Relaxed structures from a DFT study of SiCl3CH3 adsorbed on W(110)

They can include metastable forms and reference structures, such as a clean host or a free molecule. Learned potentials proposed many of the starting structures, and made any amorphous part.

A slab (CCl3H3SiW64), relaxed in rev-vdW-DF2 with the first 32 atoms held:
72
Lattice="10.9878 0 0 -3.6626 10.3594 0 0 0 25" pbc="T T F"
W 0 0 6
W 2.747 0 6
W 5.494 0 6
W 8.241 0 6
W -0.916 2.59 6
W 1.831 2.59 6
W 4.578 2.59 6
W 7.325 2.59 6
W -1.831 5.18 6
W 0.916 5.18 6
W 3.663 5.18 6
W 6.41 5.18 6
W -2.747 7.769 6
W 0 7.769 6
W 2.747 7.769 6
W 5.494 7.769 6
W 0.916 1.295 8.243
W 3.663 1.295 8.243
W 6.41 1.295 8.243
W 9.156 1.295 8.243
W 0 3.885 8.243
W 2.747 3.885 8.243
W 5.494 3.885 8.243
W 8.241 3.885 8.243
W -0.916 6.475 8.243
W 1.831 6.475 8.243
W 4.578 6.475 8.243
W 7.325 6.475 8.243
W -1.831 9.064 8.243
W 0.916 9.064 8.243
W 3.663 9.064 8.243
W 6.41 9.064 8.243
W 5.488 0.004 10.5
W 8.236 0.003 10.487
W 10.987 -0.001 10.481
W -0.915 2.591 10.486
W 1.834 2.588 10.483
W 4.582 2.584 10.495
W 7.324 2.588 10.491
W -1.832 5.18 10.494
W 0.915 5.179 10.486
W 3.663 5.181 10.481
W 6.408 5.179 10.491
W -2.747 7.771 10.491
W 0.002 7.771 10.491
W 2.743 7.773 10.487
W 5.495 7.768 10.485
W -0.909 10.358 10.495
W 0.9 1.29 12.641
W 9.171 1.302 12.643
W 2.746 3.901 12.641
W 5.498 3.907 12.644
W 1.829 6.459 12.643
W -1.851 9.053 12.644
W 3.681 9.051 12.628
W 3.648 1.305 12.681
W 6.42 1.303 12.699
W 0.003 3.882 12.661
W 8.249 3.894 12.658
W -0.922 6.464 12.658
W 4.576 6.476 12.659
W 7.323 6.476 12.666
W 0.911 9.052 12.699
W 6.407 9.065 12.659
Cl 6.64 1.257 15.494
Cl 1.029 8.86 15.495
Cl 3.319 1.537 15.559
Si 4.904 0.417 16.259
C 4.96 0.378 18.106
H 2.152 10.133 18.442
H 5.067 1.399 18.498
H 0.371 10.296 18.498

A slab (CCl3H3SiW64), relaxed in rev-vdW-DF2 with the first 32 atoms held:
72
Lattice="10.9878 0 0 -3.6626 10.3594 0 0 0 25" pbc="T T F"
W 0 0 6
W 2.747 0 6
W 5.494 0 6
W 8.241 0 6
W -0.916 2.59 6
W 1.831 2.59 6
W 4.578 2.59 6
W 7.325 2.59 6
W -1.831 5.18 6
W 0.916 5.18 6
W 3.663 5.18 6
W 6.41 5.18 6
W -2.747 7.769 6
W 0 7.769 6
W 2.747 7.769 6
W 5.494 7.769 6
W 0.916 1.295 8.243
W 3.663 1.295 8.243
W 6.41 1.295 8.243
W 9.156 1.295 8.243
W 0 3.885 8.243
W 2.747 3.885 8.243
W 5.494 3.885 8.243
W 8.241 3.885 8.243
W -0.916 6.475 8.243
W 1.831 6.475 8.243
W 4.578 6.475 8.243
W 7.325 6.475 8.243
W -1.831 9.064 8.243
W 0.916 9.064 8.243
W 3.663 9.064 8.243
W 6.41 9.064 8.243
W 2.747 -0.001 10.483
W 8.239 0.001 10.494
W 10.982 0.005 10.492
W 1.832 2.59 10.489
W 4.577 2.591 10.482
W 7.332 2.587 10.489
W 10.071 2.588 10.493
W -1.832 5.181 10.489
W 0.916 5.18 10.493
W 3.663 5.179 10.489
W 6.41 5.18 10.483
W -2.746 7.769 10.483
W -0.001 7.769 10.489
W 2.748 7.772 10.493
W 5.488 7.773 10.492
W 1.836 10.354 10.489
W 0.933 1.303 12.645
W 6.396 1.305 12.629
W 8.239 3.9 12.647
W 4.576 6.456 12.645
W 0.901 9.061 12.647
W 6.428 9.051 12.63
W 3.665 1.295 12.657
W 9.155 1.299 12.715
W 0.006 3.894 12.657
W 2.751 3.882 12.661
W 5.495 3.883 12.657
W -0.918 6.476 12.659
W 1.824 6.466 12.657
W 7.322 6.473 12.657
W -1.831 9.068 12.657
W 3.658 9.064 12.714
H 5.888 1.647 15.418
Cl 9.359 1.283 15.452
Cl 3.741 8.876 15.452
Si 7.744 0.35 16.406
C 6.241 1.413 16.438
H 5.436 0.889 16.975
H 6.473 2.356 16.954
Cl 4.728 10.253 18.295

A slab (CCl3H3SiW64), relaxed in rev-vdW-DF2 with the first 32 atoms held:
72
Lattice="10.9878 0 0 -3.6626 10.3594 0 0 0 25" pbc="T T F"
W 0 0 6
W 2.747 0 6
W 5.494 0 6
W 8.241 0 6
W -0.916 2.59 6
W 1.831 2.59 6
W 4.578 2.59 6
W 7.325 2.59 6
W -1.831 5.18 6
W 0.916 5.18 6
W 3.663 5.18 6
W 6.41 5.18 6
W -2.747 7.769 6
W 0 7.769 6
W 2.747 7.769 6
W 5.494 7.769 6
W 0.916 1.295 8.243
W 3.663 1.295 8.243
W 6.41 1.295 8.243
W 9.156 1.295 8.243
W 0 3.885 8.243
W 2.747 3.885 8.243
W 5.494 3.885 8.243
W 8.241 3.885 8.243
W -0.916 6.475 8.243
W 1.831 6.475 8.243
W 4.578 6.475 8.243
W 7.325 6.475 8.243
W -1.831 9.064 8.243
W 0.916 9.064 8.243
W 3.663 9.064 8.243
W 6.41 9.064 8.243
W 0.001 0 10.488
W 2.748 0.002 10.492
W 5.495 -0.001 10.487
W 1.829 2.589 10.483
W 4.578 2.592 10.489
W 7.32 2.598 10.495
W 10.065 2.594 10.488
W -1.831 5.178 10.491
W 0.917 5.181 10.483
W 3.668 5.177 10.488
W 6.415 5.172 10.498
W -0.001 7.768 10.492
W 2.746 7.769 10.487
W 5.493 7.77 10.485
W 8.239 7.77 10.49
W 4.58 10.358 10.484
W 6.402 1.273 12.639
W 9.157 1.279 12.641
W 0.014 3.89 12.641
W 2.731 3.88 12.64
W -0.904 6.487 12.65
W 4.579 6.492 12.643
W 7.331 6.499 12.641
W 0.911 1.295 12.659
W 3.653 1.285 12.651
W 5.482 3.874 12.704
W 8.253 3.89 12.711
W 1.837 6.476 12.659
W -1.83 9.069 12.666
W 0.918 9.064 12.665
W 3.662 9.064 12.659
W 6.41 9.069 12.66
H 6.905 1.001 15.441
Cl 5.175 4.042 15.467
Cl 8.509 4.046 15.46
Si 6.844 3.251 16.445
C 6.85 1.41 16.465
H 5.933 1.04 16.948
H 7.727 1.055 17.027
Cl 6.849 4.033 18.337

A slab (CCl3H3SiW64), relaxed in rev-vdW-DF2 with the first 32 atoms held:
72
Lattice="10.9878 0 0 -3.6626 10.3594 0 0 0 25" pbc="T T F"
W 0 0 6
W 2.747 0 6
W 5.494 0 6
W 8.241 0 6
W -0.916 2.59 6
W 1.831 2.59 6
W 4.578 2.59 6
W 7.325 2.59 6
W -1.831 5.18 6
W 0.916 5.18 6
W 3.663 5.18 6
W 6.41 5.18 6
W -2.747 7.769 6
W 0 7.769 6
W 2.747 7.769 6
W 5.494 7.769 6
W 0.916 1.295 8.243
W 3.663 1.295 8.243
W 6.41 1.295 8.243
W 9.156 1.295 8.243
W 0 3.885 8.243
W 2.747 3.885 8.243
W 5.494 3.885 8.243
W 8.241 3.885 8.243
W -0.916 6.475 8.243
W 1.831 6.475 8.243
W 4.578 6.475 8.243
W 7.325 6.475 8.243
W -1.831 9.064 8.243
W 0.916 9.064 8.243
W 3.663 9.064 8.243
W 6.41 9.064 8.243
W 2.747 0.002 10.489
W 5.489 0.008 10.495
W 8.234 0.004 10.488
W -0.914 2.591 10.483
W 1.837 2.587 10.488
W 4.583 2.582 10.498
W 7.325 2.588 10.491
W 0.915 5.179 10.487
W 3.662 5.181 10.485
W 6.408 5.18 10.49
W 9.155 5.178 10.492
W -2.746 7.771 10.493
W 0.001 7.769 10.487
W 2.748 7.768 10.484
W 5.495 7.77 10.488
W 7.323 10.358 10.483
W 0.9 1.29 12.64
W 9.17 1.301 12.641
W 2.748 3.902 12.643
W 5.5 3.909 12.641
W 8.252 3.897 12.649
W 0.908 9.043 12.639
W 3.663 9.049 12.641
W 3.651 1.284 12.704
W 6.422 1.3 12.711
W 0.005 3.887 12.659
W -0.913 6.474 12.665
W 1.831 6.474 12.659
W 4.579 6.479 12.66
W 7.326 6.479 12.666
W -1.841 9.055 12.652
W 6.405 9.065 12.659
H 1.408 8.77 15.438
Cl 3.347 1.458 15.468
Cl 6.682 1.452 15.458
Si 5.014 0.661 16.443
C 1.353 9.179 16.462
H 0.435 8.811 16.944
H 2.228 8.822 17.026
Cl 5.023 1.441 18.336

A slab (CCl3H3SiW64), relaxed in rev-vdW-DF2 with the first 32 atoms held:
72
Lattice="10.9878 0 0 -3.6626 10.3594 0 0 0 25" pbc="T T F"
W 0 0 6
W 2.747 0 6
W 5.494 0 6
W 8.241 0 6
W -0.916 2.59 6
W 1.831 2.59 6
W 4.578 2.59 6
W 7.325 2.59 6
W -1.831 5.18 6
W 0.916 5.18 6
W 3.663 5.18 6
W 6.41 5.18 6
W -2.747 7.769 6
W 0 7.769 6
W 2.747 7.769 6
W 5.494 7.769 6
W 0.916 1.295 8.243
W 3.663 1.295 8.243
W 6.41 1.295 8.243
W 9.156 1.295 8.243
W 0 3.885 8.243
W 2.747 3.885 8.243
W 5.494 3.885 8.243
W 8.241 3.885 8.243
W -0.916 6.475 8.243
W 1.831 6.475 8.243
W 4.578 6.475 8.243
W 7.325 6.475 8.243
W -1.831 9.064 8.243
W 0.916 9.064 8.243
W 3.663 9.064 8.243
W 6.41 9.064 8.243
W 2.747 0.002 10.491
W 5.496 0.002 10.491
W 8.236 0.003 10.487
W 1.83 2.589 10.481
W 4.585 2.588 10.495
W 7.319 2.594 10.5
W 10.068 2.593 10.487
W 0.916 5.181 10.486
W 3.665 5.178 10.483
W 6.413 5.174 10.495
W 9.156 5.178 10.491
W -0.001 7.77 10.494
W 2.746 7.769 10.486
W 5.494 7.771 10.481
W 8.239 7.769 10.491
W -3.661 10.358 10.485
W 3.643 1.283 12.644
W 9.175 1.282 12.628
W 0.014 3.892 12.643
W 2.732 3.88 12.641
W 4.577 6.49 12.641
W 7.329 6.497 12.644
W 3.661 9.049 12.643
W 0.913 1.296 12.659
W 6.405 1.283 12.699
W 5.48 3.895 12.681
W 8.251 3.893 12.699
W -0.908 6.484 12.658
W 1.834 6.472 12.661
W -1.833 9.066 12.666
W 0.91 9.054 12.658
W 6.408 9.066 12.659
Cl 6.519 1.093 15.495
Cl 8.466 3.849 15.498
Cl 5.146 4.132 15.54
Si 6.726 3.012 16.253
C 6.768 2.978 18.101
H 7.619 2.374 18.446
H 5.837 2.539 18.487
H 6.871 4 18.491
